Relaxed crystal structures

La2ScNiPt2C4 (P4/mmm), relaxed in r2SCAN:
{"group": "P4/mmm", "cell": {"a": 5.525, "c": 5.535}, "sites": [["La", "2e", 0, 0.5, 0.5], ["Sc", "1a", 0, 0, 0], ["Ni", "1c", 0.5, 0.5, 0], ["Pt", "2f", 0, 0.5, 0], ["C", "2g", 0, 0, 0.3849], ["C", "2h", 0.5, 0.5, 0.3819]]}

La2ScNiPt2C4 (Cmcm), relaxed in r2SCAN:
{"group": "Cmcm", "cell": {"a": 3.651, "b": 37.151, "c": 4.651}, "sites": [["La", "4c", 0, 0.9553, 0.25], ["La", "4c", 0, 0.7843, 0.25], ["Sc", "4c", 0, 0.1307, 0.25], ["Pt", "4c", 0, 0.5239, 0.25], ["Pt", "4c", 0, 0.6956, 0.25], ["Ni", "4c", 0, 0.3901, 0.25], ["C", "8f", 0, 0.5842, 0.1067], ["C", "8f", 0, 0.6588, 0.6056]]}

La2ScNiPt2C4 (Pmm2), relaxed in r2SCAN:
{"group": "Pmm2", "cell": {"a": 7.36, "b": 4.393, "c": 29.72}, "sites": [["C", "2g", 0, 0.1661, 0.0005], ["C", "4i", 0.3337, 0.1673, 0.0001], ["C", "4i", 0.1668, 0.3346, 0.0003], ["C", "2h", 0.5, 0.3342, 0], ["La", "2e", 0.2475, 0, 0.0882], ["Pt", "1b", 0, 0.5, 0.1227], ["Pt", "1d", 0.5, 0.5, 0.1221], ["Pt", "1a", 0, 0, 0.1863], ["Pt", "1c", 0.5, 0, 0.1857], ["La", "2f", 0.2502, 0.5, 0.2064], ["La", "1a", 0, 0, 0.2968], ["La", "1c", 0.5, 0, 0.2966], ["Pt", "2f", 0.2503, 0.5, 0.3189], ["C", "4i", 0.2508, 0.1523, 0.3702], ["Sc", "1b", 0, 0.5, 0.4072], ["Sc", "1d", 0.5, 0.5, 0.4071], ["Ni", "2e", 0.25, 0, 0.4312], ["C", "4i", 0.2498, 0.3462, 0.4666], ["Sc", "1a", 0, 0, 0.5069], ["Sc", "1c", 0.5, 0, 0.507], ["Ni", "2f", 0.25, 0.5, 0.5275], ["C", "4i", 0.2499, 0.1558, 0.5641], ["Sc", "1b", 0, 0.5, 0.5998], ["Sc", "1d", 0.5, 0.5, 0.5998], ["Ni", "2e", 0.2507, 0, 0.6246], ["Pt", "2f", 0.2504, 0.5, 0.6771], ["La", "1a", 0, 0, 0.7026], ["La", "1c", 0.5, 0, 0.7029], ["La", "2f", 0.2501, 0.5, 0.7945], ["Pt", "1a", 0, 0, 0.8132], ["Pt", "1c", 0.5, 0, 0.8137], ["Pt", "1b", 0, 0.5, 0.8773], ["Pt", "1d", 0.5, 0.5, 0.8776], ["La", "2e", 0.2483, 0, 0.9118]]}

La2ScNiPt2C4 (Pmm2), relaxed in r2SCAN:
{"group": "Pmm2", "cell": {"a": 3.675, "b": 4.401, "c": 80.689}, "sites": [["C", "2g", 0, 0.1578, 0], ["C", "2g", 0, 0.3337, 0.015], ["C", "2g", 0, 0.1664, 0.0301], ["C", "2g", 0, 0.3342, 0.0453], ["C", "2g", 0, 0.1656, 0.0604], ["C", "2g", 0, 0.3331, 0.0757], ["C", "2g", 0, 0.1667, 0.0907], ["C", "2g", 0, 0.3372, 0.1062], ["Ni", "1a", 0, 0, 0.1229], ["Ni", "1b", 0, 0.5, 0.1578], ["Ni", "1a", 0, 0, 0.1933], ["Ni", "1b", 0, 0.5, 0.2288], ["Ni", "1a", 0, 0, 0.2644], ["Ni", "1b", 0, 0.5, 0.2999], ["Ni", "1a", 0, 0, 0.3355], ["Ni", "1b", 0, 0.5, 0.3709], ["Sc", "1d", 0.5, 0.5, 0.1277], ["Sc", "1c", 0.5, 0, 0.165], ["Sc", "1d", 0.5, 0.5, 0.201], ["Sc", "1c", 0.5, 0, 0.2366], ["Sc", "1d", 0.5, 0.5, 0.2722], ["Sc", "1c", 0.5, 0, 0.3078], ["Sc", "1d", 0.5, 0.5, 0.3433], ["Sc", "1c", 0.5, 0, 0.3799], ["C", "2g", 0, 0.1554, 0.1446], ["C", "2g", 0, 0.3459, 0.1801], ["C", "2g", 0, 0.154, 0.2157], ["C", "2g", 0, 0.346, 0.2513], ["C", "2g", 0, 0.1539, 0.2868], ["C", "2g", 0, 0.346, 0.3224], ["C", "2g", 0, 0.1534, 0.358], ["C", "2g", 0, 0.3479, 0.3934], ["Pt", "1a", 0, 0, 0.4124], ["La", "1d", 0.5, 0.5, 0.4204], ["La", "1a", 0, 0, 0.4537], ["Pt", "1d", 0.5, 0.5, 0.4609], ["Pt", "1c", 0.5, 0, 0.4879], ["La", "1b", 0, 0.5, 0.4942], ["La", "1c", 0.5, 0, 0.5282], ["Pt", "1b", 0, 0.5, 0.5345], ["Pt", "1a", 0, 0, 0.5621], ["La", "1d", 0.5, 0.5, 0.5684], ["La", "1a", 0, 0, 0.6025], ["Pt", "1d", 0.5, 0.5, 0.6089], ["Pt", "1c", 0.5, 0, 0.6363], ["La", "1b", 0, 0.5, 0.6427], ["La", "1c", 0.5, 0, 0.6767], ["Pt", "1b", 0, 0.5, 0.6831], ["Pt", "1a", 0, 0, 0.7106], ["La", "1d", 0.5, 0.5, 0.7169], ["La", "1a", 0, 0, 0.751], ["Pt", "1d", 0.5, 0.5, 0.7574], ["Pt", "1c", 0.5, 0, 0.7848], ["La", "1b", 0, 0.5, 0.7912], ["La", "1c", 0.5, 0, 0.8252], ["Pt", "1b", 0, 0.5, 0.8316], ["Pt", "1a", 0, 0, 0.8591], ["La", "1d", 0.5, 0.5, 0.8655], ["La", "1a", 0, 0, 0.8994], ["Pt", "1d", 0.5, 0.5, 0.9055], ["Pt", "1c", 0.5, 0, 0.9321], ["La", "1b", 0, 0.5, 0.9399], ["La", "1c", 0.5, 0, 0.9745], ["Pt", "1b", 0, 0.5, 0.979]]}

La2ScNiPt2C4 (Pm), relaxed in r2SCAN:
{"group": "Pm", "cell": {"a": 5.957, "b": 4.348, "c": 50.45, "beta": 88.39}, "sites": [["Sc", "1a", 0, 0, 0], ["Sc", "1b", 0.5338, 0.5, -0.0012], ["Sc", "1a", 1.0082, 0, 0.0635], ["Sc", "1b", 0.4966, 0.5, 0.0636], ["Sc", "1a", 0.9845, 0, 0.1285], ["Sc", "1b", 0.4868, 0.5, 0.1285], ["Sc", "1a", 0.9698, 0, 0.1934], ["Sc", "1b", 0.4719, 0.5, 0.1941], ["Ni", "1a", 0.6144, 0, 0.0349], ["Ni", "1b", 0.1174, 0.5, 0.0302], ["Ni", "1a", 0.6023, 0, 0.0944], ["Ni", "1b", 0.1017, 0.5, 0.0958], ["Ni", "1a", 0.5869, 0, 0.1609], ["Ni", "1b", 0.087, 0.5, 0.1611], ["Ni", "1a", 0.5721, 0, 0.2259], ["Ni", "1b", 0.0753, 0.5, 0.2239], ["C", "2c", 0.3086, 0.1566, 0.0297], ["C", "2c", 0.8107, 0.3419, 0.0305], ["C", "2c", 0.2939, 0.1562, 0.0961], ["C", "2c", 0.7948, 0.3441, 0.0961], ["C", "2c", 0.2804, 0.156, 0.1605], ["C", "2c", 0.7794, 0.3439, 0.1606], ["C", "2c", 0.2675, 0.1561, 0.2242], ["C", "2c", 0.7644, 0.3452, 0.2245], ["La", "1a", 0.9598, 0, 0.2636], ["La", "1a", 0.1537, 0, 0.3344], ["La", "1a", 0.3477, 0, 0.4099], ["La", "1a", 0.5395, 0, 0.4862], ["La", "1a", 0.7305, 0, 0.5628], ["La", "1a", 0.9172, 0, 0.6392], ["La", "1a", 0.1012, 0, 0.7156], ["La", "1a", 0.283, 0, 0.7913], ["La", "1b", 0.4599, 0.5, 0.2717], ["La", "1b", 0.6543, 0.5, 0.3538], ["La", "1b", 0.8549, 0.5, 0.4308], ["La", "1b", 0.0464, 0.5, 0.5075], ["La", "1b", 0.2381, 0.5, 0.5842], ["La", "1b", 0.425, 0.5, 0.6609], ["La", "1b", 0.6075, 0.5, 0.7381], ["La", "1b", 0.7811, 0.5, 0.8187], ["Pt", "1a", 0.6167, 0, 0.3109], ["Pt", "1a", 0.8332, 0, 0.389], ["Pt", "1a", 0.0297, 0, 0.466], ["Pt", "1a", 0.2214, 0, 0.5427], ["Pt", "1a", 0.4095, 0, 0.6195], ["Pt", "1a", 0.5946, 0, 0.6967], ["Pt", "1a", 0.7775, 0, 0.7743], ["Pt", "1a", 0.0875, 0, 0.8487], ["Pt", "1b", 0.9644, 0.5, 0.3018], ["Pt", "1b", 0.1685, 0.5, 0.3751], ["Pt", "1b", 0.3655, 0.5, 0.4511], ["Pt", "1b", 0.5554, 0.5, 0.5276], ["Pt", "1b", 0.7461, 0.5, 0.604], ["Pt", "1b", 0.9302, 0.5, 0.6807], ["Pt", "1b", 0.1094, 0.5, 0.7565], ["Pt", "1b", 0.3072, 0.5, 0.8324], ["C", "2c", 0.8964, 0.3368, 0.87], ["C", "2c", 0.7392, 0.168, 0.8866], ["C", "2c", 0.5792, 0.3337, 0.9023], ["C", "2c", 0.4155, 0.166, 0.9177], ["C", "2c", 0.2514, 0.334, 0.9326], ["C", "2c", 0.0779, 0.167, 0.9466], ["C", "2c", 0.8955, 0.3303, 0.9592], ["C", "2c", 0.7117, 0.1643, 0.9716]]}

La2ScNiPt2C4 (Pm), relaxed in r2SCAN:
{"group": "Pm", "cell": {"a": 6.39, "b": 4.493, "c": 11.222, "beta": 80.91}, "sites": [["La", "1a", 0, 0, 0.99], ["La", "1b", 0.4905, 0.5, -0.0079], ["Ni", "1b", 0.0563, 0.5, 0.1804], ["C", "2c", 0.2294, 0.152, 0.1835], ["Pt", "1a", 0.5492, 0, 0.1804], ["C", "2c", 0.7638, 0.3525, 0.1831], ["La", "1a", 0.892, 0, 0.3626], ["La", "1b", 0.3811, 0.5, 0.3653], ["Ni", "1b", 0.9469, 0.5, 0.5571], ["C", "2c", 0.1263, 0.1533, 0.5455], ["Pt", "1a", 0.4429, 0, 0.5575], ["C", "2c", 0.6594, 0.3514, 0.5416], ["Sc", "1a", 0.7999, 0, 0.6892], ["Sc", "1b", 0.2705, 0.5, 0.7001], ["Pt", "1a", 0.4022, 0, 0.8227], ["Pt", "1b", 0.8819, 0.5, 0.8197]]}

La2ScNiPt2C4 (Pmm2), relaxed in r2SCAN:
{"group": "Pmm2", "cell": {"a": 3.904, "b": 4.379, "c": 75.031}, "sites": [["C", "2g", 0, 0.1686, 0], ["C", "2g", 0, 0.3342, 0.0168], ["C", "2g", 0, 0.1669, 0.033], ["C", "2g", 0, 0.334, 0.0494], ["C", "2g", 0, 0.1656, 0.0656], ["C", "2g", 0, 0.3336, 0.082], ["C", "2g", 0, 0.1677, 0.0983], ["C", "2g", 0, 0.3354, 0.1148], ["Ni", "1a", 0, 0, 0.134], ["Ni", "1b", 0, 0.5, 0.1743], ["Ni", "1a", 0, 0, 0.216], ["Ni", "1b", 0, 0.5, 0.2578], ["Ni", "1a", 0, 0, 0.2996], ["Ni", "1b", 0, 0.5, 0.3413], ["Ni", "1a", 0, 0, 0.3831], ["Ni", "1b", 0, 0.5, 0.4243], ["La", "1d", 0.5, 0.5, 0.1388], ["La", "1c", 0.5, 0, 0.183], ["La", "1d", 0.5, 0.5, 0.2251], ["La", "1c", 0.5, 0, 0.2669], ["La", "1d", 0.5, 0.5, 0.3087], ["La", "1c", 0.5, 0, 0.3505], ["La", "1d", 0.5, 0.5, 0.3924], ["La", "1c", 0.5, 0, 0.4356], ["C", "2g", 0, 0.155, 0.1583], ["C", "2g", 0, 0.3463, 0.1996], ["C", "2g", 0, 0.1535, 0.2414], ["C", "2g", 0, 0.3464, 0.2832], ["C", "2g", 0, 0.1536, 0.325], ["C", "2g", 0, 0.3466, 0.3668], ["C", "2g", 0, 0.1524, 0.4086], ["C", "2g", 0, 0.3503, 0.4498], ["Pt", "1a", 0, 0, 0.4723], ["La", "1d", 0.5, 0.5, 0.4797], ["La", "1a", 0, 0, 0.5149], ["Pt", "1d", 0.5, 0.5, 0.5221], ["Pt", "1c", 0.5, 0, 0.5509], ["La", "1b", 0, 0.5, 0.5574], ["La", "1c", 0.5, 0, 0.5929], ["Pt", "1b", 0, 0.5, 0.5996], ["Pt", "1a", 0, 0, 0.6288], ["La", "1d", 0.5, 0.5, 0.6354], ["La", "1a", 0, 0, 0.6709], ["Pt", "1d", 0.5, 0.5, 0.6777], ["Pt", "1c", 0.5, 0, 0.7064], ["La", "1b", 0, 0.5, 0.7132], ["La", "1c", 0.5, 0, 0.7484], ["Pt", "1b", 0, 0.5, 0.7568], ["Sc", "1d", 0.5, 0.5, 0.7838], ["Pt", "1a", 0, 0, 0.7859], ["Sc", "1c", 0.5, 0, 0.8126], ["Pt", "1b", 0, 0.5, 0.8134], ["Sc", "1d", 0.5, 0.5, 0.841], ["Pt", "1a", 0, 0, 0.8414], ["Sc", "1c", 0.5, 0, 0.8693], ["Pt", "1b", 0, 0.5, 0.8694], ["Sc", "1d", 0.5, 0.5, 0.8974], ["Pt", "1a", 0, 0, 0.8974], ["Sc", "1c", 0.5, 0, 0.9255], ["Pt", "1b", 0, 0.5, 0.9254], ["Sc", "1d", 0.5, 0.5, 0.9535], ["Pt", "1a", 0, 0, 0.9533], ["Sc", "1c", 0.5, 0, 0.9836], ["Pt", "1b", 0, 0.5, 0.9791]]}

La2ScNiPt2C4 (P21/c), relaxed in r2SCAN:
{"group": "P2_1/c", "cell": {"a": 3.751, "b": 11.044, "c": 15.545, "beta": 98.33}, "sites": [["La", "4e", 0.0543, 0.2039, 0.3261], ["La", "4e", 0.1306, 0.6355, 0.926], ["Sc", "4e", 0.0752, 0.5335, 0.3954], ["Ni", "4e", 0.3565, 0.1558, 0.9974], ["Pt", "4e", 0.4505, 0.1967, 0.1675], ["Pt", "4e", 0.4942, 0.5672, 0.7295], ["C", "4e", 0.1558, 0.6433, 0.5327], ["C", "4e", 0.3606, 0.5594, 0.0823], ["C", "4e", 0.405, 0.6242, 0.6044], ["C", "4e", 0.422, 0.5104, 0.1585]]}

La2ScNi2PtC4 (P21/c), relaxed in r2SCAN:
{"group": "P2_1/c", "cell": {"a": 3.743, "b": 11.008, "c": 15.179, "beta": 98.82}, "sites": [["La", "4e", 0.0576, 0.2046, 0.3266], ["La", "4e", 0.1368, 0.6329, 0.9255], ["Sc", "4e", 0.0748, 0.5335, 0.3938], ["Ni", "4e", 0.3535, 0.1546, 0.9953], ["Pt", "4e", 0.4511, 0.1973, 0.1689], ["Ni", "4e", 0.4973, 0.5672, 0.7284], ["C", "4e", 0.1631, 0.6419, 0.5353], ["C", "4e", 0.3613, 0.556, 0.0871], ["C", "4e", 0.4054, 0.6191, 0.6109], ["C", "4e", 0.423, 0.5078, 0.1662]]}

La2ScNi2PtC4 (Cm), relaxed in r2SCAN:
{"group": "Cm", "cell": {"a": 6.02, "b": 4.477, "c": 11.211, "beta": 96.96}, "sites": [["La", "2a", 0, 0, 0], ["La", "2a", 0.0897, 0, 0.3657], ["Sc", "2a", 0.1633, 0, 0.6919], ["Ni", "2a", 0.4358, 0, 0.1838], ["Ni", "2a", 0.5219, 0, 0.5607], ["Pt", "2a", 0.5757, 0, 0.8251], ["C", "4b", 0.2473, 0.349, 0.1869], ["C", "4b", 0.3306, 0.3482, 0.5503]]}
